Relaxed point defects in SrAl2O4 (P21)

Each is one defect in a periodic cell, named by the atoms that it adds and removes. Nearby atoms may have rearranged, and its site needn't be the most stable one. Unless it was free, the lattice is the bulk crystal's, which may come from another functional.

One interstitial He atom (Al24HeO48Sr12), relaxed in r2SCAN with the lattice free:
85
Lattice="-0.0017 8.8215 -0.0025 4.6536 17.6397 8.4361 10.8241 8.8218 -8.4443" pbc="T T T"
O 10.393 14.959 -7.014
Al 9.228 10.231 -6.88
O 10.213 11.684 -6.754
O 10.141 17.703 -6.226
Al 9.501 16.08 -6.009
Al 11.681 20.475 -5.777
O 9.932 15.646 -4.362
Sr 6.692 8.755 -4.347
Sr 11.834 17.577 -4.338
O 6.002 11.244 -4.15
Sr 9.236 13.157 -4.157
O 11.147 20.079 -4.148
O 8.678 17.653 -2.803
O 13.817 26.463 -2.815
Al 4.263 7.242 -2.744
Al 9.414 16.068 -2.733
Al 6.428 11.667 -2.498
Al 11.589 20.494 -2.498
O 3.15 5.95 -2.35
O 3.016 2.809 -2.255
O 8.175 11.646 -2.257
O 5.791 13.292 -2.285
O 8.317 14.778 -2.299
O 13.336 20.46 -2.262
O 10.949 22.118 -2.286
O 13.475 23.593 -2.305
O 5.723 16.093 -1.76
O 10.892 24.927 -1.774
Al 3.839 10.16 -1.716
Al 8.992 18.992 -1.723
Al 14.155 27.799 -1.739
Al 6.711 14.644 -1.636
Al 11.867 23.47 -1.642
O 5.552 10.537 -1.496
O 10.705 19.369 -1.495
Sr 4.125 13.257 -0.284
Sr 9.271 22.041 -0.284
Sr 14.411 30.869 -0.28
O 3.331 9.713 -0.094
O 8.472 18.569 -0.103
O 13.639 27.383 -0.115
O 1.853 5.501 0.043
O 6.948 14.165 0.039
O 12.109 22.989 0.032
Sr 1.001 8.768 0.213
He 1.776 11.859 0.164
Sr 6.141 17.625 0.224
Sr 11.309 26.452 0.212
O 4.726 14.974 1.429
O 9.878 23.784 1.415
Al 3.56 10.222 1.579
Al 8.714 19.056 1.569
Al 1.286 5.788 1.672
O 4.535 11.686 1.681
Al 6.435 14.591 1.662
O 9.694 20.513 1.697
Al 11.587 23.407 1.653
O 7.258 16.06 2.204
O 4.484 17.707 2.242
O 7.111 19.192 2.24
O 12.412 24.878 2.188
O 9.64 26.531 2.216
O 12.276 28.013 2.222
O 2.092 7.248 2.259
O 1.959 10.355 2.26
Al 3.841 16.084 2.45
Al 9.002 24.906 2.43
O 1.611 13.232 2.697
Al 6.007 20.484 2.651
O 6.752 22.064 2.723
Al 11.173 29.3 2.654
O 11.912 30.884 2.72
O 4.29 15.63 4.085
Sr 6.178 17.577 4.117
O 9.462 24.472 4.069
Sr 3.581 13.154 4.286
O 5.478 20.089 4.284
Sr 8.74 21.972 4.269
O 8.178 26.465 5.633
Al 3.744 16.065 5.699
Al 5.924 20.481 5.937
O 5.292 22.101 6.211
O 5.225 24.937 6.643
Al 6.212 23.489 6.791
O 5.05 19.317 6.906
